Relaxed crystal structures

CoO2H (Pnnm), relaxed in PBEsol:
{"group": "Pnnm", "cell": {"a": 4.111, "b": 4.607, "c": 2.834}, "sites": [["Co", "2a", 0, 0, 0], ["O", "4g", 0.2407, 0.3544, 0], ["H", "2c", 0, 0.5, 0]]}

RhO2H (Pnnm), relaxed in r2SCAN:
{"group": "Pnnm", "cell": {"a": 4.277, "b": 4.932, "c": 3.097}, "sites": [["Rh", "2a", 0, 0, 0], ["O", "4g", 0.2306, 0.3634, 0], ["H", "2c", 0, 0.5, 0]]}

RhO2H (P21/c), relaxed in r2SCAN:
{"group": "P2_1/c", "cell": {"a": 5.308, "b": 4.935, "c": 5.313, "beta": 108.58}, "sites": [["Rh", "4e", 0.7556, 0.0048, 0.7512], ["O", "4e", 0.3663, 0.1422, 0.6326], ["O", "4e", 0.8675, 0.1362, 0.1323], ["H", "4e", 0.2676, 0.0185, 0.7351]]}
